Relaxed crystal structures

CaMnOsGe2 (I-4m2), relaxed in r2SCAN:
{"group": "I-4m2", "cell": {"a": 4.036, "c": 10.97}, "sites": [["Ca", "2a", 0, 0, 0], ["Mn", "2c", 0, 0.5, 0.25], ["Os", "2d", 0, 0.5, 0.75], ["Ge", "4e", 0, 0, 0.3801]]}

CaMnZnGe2 (I-4m2), relaxed in r2SCAN:
{"group": "I-4m2", "cell": {"a": 4.152, "c": 10.933}, "sites": [["Ca", "2a", 0, 0, 0], ["Mn", "2c", 0, 0.5, 0.25], ["Zn", "2d", 0, 0.5, 0.75], ["Ge", "4e", 0, 0, 0.3838]]}

BaMgMnGe2 (I-4m2), relaxed in r2SCAN:
{"group": "I-4m2", "cell": {"a": 4.576, "c": 11.166}, "sites": [["Ba", "2a", 0, 0, 0], ["Mn", "2c", 0, 0.5, 0.25], ["Mg", "2d", 0, 0.5, 0.75], ["Ge", "4e", 0, 0, 0.3811]]}

LaMnGe2 (I-4m2), relaxed in r2SCAN:
{"group": "I-4m2", "cell": {"a": 4.276, "c": 37.253}, "sites": [["La", "2a", 0, 0, 0], ["La", "4e", 0, 0, 0.3517], ["La", "2d", 0, 0.5, 0.75], ["Mn", "4f", 0, 0.5, 0.0724], ["Mn", "4f", 0, 0.5, 0.9275], ["Ge", "4e", 0, 0, 0.4649], ["Ge", "4e", 0, 0, 0.1099], ["Ge", "4e", 0, 0, 0.18], ["Ge", "4f", 0, 0.5, 0.2158]]}

SrMnGe2 (I-4m2), relaxed in r2SCAN:
{"group": "I-4m2", "cell": {"a": 4.407, "c": 36.401}, "sites": [["Sr", "2a", 0, 0, 0], ["Sr", "4e", 0, 0, 0.3507], ["Sr", "2d", 0, 0.5, 0.75], ["Mn", "4f", 0, 0.5, 0.074], ["Mn", "4f", 0, 0.5, 0.9265], ["Ge", "4e", 0, 0, 0.4638], ["Ge", "4e", 0, 0, 0.1113], ["Ge", "4e", 0, 0, 0.1819], ["Ge", "4f", 0, 0.5, 0.2163]]}

La2Mn2AlGe3 (I-4m2), relaxed in r2SCAN:
{"group": "I-4m2", "cell": {"a": 4.285, "c": 36.954}, "sites": [["La", "2a", 0, 0, 0], ["La", "4e", 0, 0, 0.3526], ["La", "2d", 0, 0.5, 0.75], ["Mn", "4f", 0, 0.5, 0.0738], ["Mn", "4f", 0, 0.5, 0.9272], ["Ge", "4e", 0, 0, 0.4641], ["Ge", "4e", 0, 0, 0.1131], ["Al", "4e", 0, 0, 0.1817], ["Ge", "4f", 0, 0.5, 0.2155]]}

SrMnGeSi (I-4m2), relaxed in r2SCAN:
{"group": "I-4m2", "cell": {"a": 4.373, "c": 35.511}, "sites": [["Sr", "2a", 0, 0, 0], ["Sr", "4e", 0, 0, 0.3482], ["Sr", "2d", 0, 0.5, 0.75], ["Mn", "4f", 0, 0.5, 0.0763], ["Mn", "4f", 0, 0.5, 0.9241], ["Ge", "4e", 0, 0, 0.4628], ["Ge", "4e", 0, 0, 0.116], ["Si", "4e", 0, 0, 0.1857], ["Si", "4f", 0, 0.5, 0.2172]]}

La2Mn2GaGe3 (I-4m2), relaxed in r2SCAN:
{"group": "I-4m2", "cell": {"a": 4.278, "c": 36.829}, "sites": [["La", "2a", 0, 0, 0], ["La", "4e", 0, 0, 0.3519], ["La", "2d", 0, 0.5, 0.75], ["Mn", "4f", 0, 0.5, 0.0741], ["Mn", "4f", 0, 0.5, 0.9271], ["Ge", "4e", 0, 0, 0.4641], ["Ge", "4e", 0, 0, 0.1129], ["Ga", "4e", 0, 0, 0.1815], ["Ge", "4f", 0, 0.5, 0.2159]]}

CaLaMn2Ge4 (I-4m2), relaxed in r2SCAN:
{"group": "I-4m2", "cell": {"a": 4.233, "c": 37.265}, "sites": [["Ca", "2a", 0, 0, 0], ["La", "4e", 0, 0, 0.3518], ["Ca", "2d", 0, 0.5, 0.75], ["Mn", "4f", 0, 0.5, 0.0717], ["Mn", "4f", 0, 0.5, 0.9282], ["Ge", "4e", 0, 0, 0.4659], ["Ge", "4e", 0, 0, 0.1096], ["Ge", "4e", 0, 0, 0.1794], ["Ge", "4f", 0, 0.5, 0.2164]]}

CaMnCuGe2 (I-4m2), relaxed in PBE:
{"group": "I-4m2", "cell": {"a": 4.143, "c": 10.622}, "sites": [["Ca", "2a", 0, 0, 0], ["Mn", "2c", 0, 0.5, 0.25], ["Cu", "2d", 0, 0.5, 0.75], ["Ge", "4e", 0, 0, 0.3777]]}

La2Mn2Ge3Si (I-4m2), relaxed in r2SCAN:
{"group": "I-4m2", "cell": {"a": 4.256, "c": 36.934}, "sites": [["La", "2a", 0, 0, 0], ["La", "4e", 0, 0, 0.3533], ["La", "2d", 0, 0.5, 0.75], ["Mn", "4f", 0, 0.5, 0.0702], ["Mn", "4f", 0, 0.5, 0.9298], ["Si", "4e", 0, 0, 0.4663], ["Ge", "4e", 0, 0, 0.1081], ["Ge", "4e", 0, 0, 0.1789], ["Ge", "4f", 0, 0.5, 0.2153]]}

Y2Mn2GaGe3 (I-4m2), relaxed in r2SCAN:
{"group": "I-4m2", "cell": {"a": 4.098, "c": 36.264}, "sites": [["Y", "2a", 0, 0, 0], ["Y", "4e", 0, 0, 0.3505], ["Y", "2d", 0, 0.5, 0.75], ["Mn", "4f", 0, 0.5, 0.074], ["Mn", "4f", 0, 0.5, 0.9264], ["Ge", "4e", 0, 0, 0.4654], ["Ge", "4e", 0, 0, 0.114], ["Ge", "4e", 0, 0, 0.1824], ["Ga", "4f", 0, 0.5, 0.2172]]}

La2Mn2GaGe3 (I-4m2), relaxed in PBE:
{"group": "I-4m2", "cell": {"a": 4.25, "c": 36.632}, "sites": [["La", "2a", 0, 0, 0], ["La", "4e", 0, 0, 0.3538], ["La", "2d", 0, 0.5, 0.75], ["Mn", "4f", 0, 0.5, 0.0725], ["Mn", "4f", 0, 0.5, 0.9278], ["Ge", "4e", 0, 0, 0.4638], ["Ge", "4e", 0, 0, 0.1092], ["Ge", "4e", 0, 0, 0.1804], ["Ga", "4f", 0, 0.5, 0.2159]]}
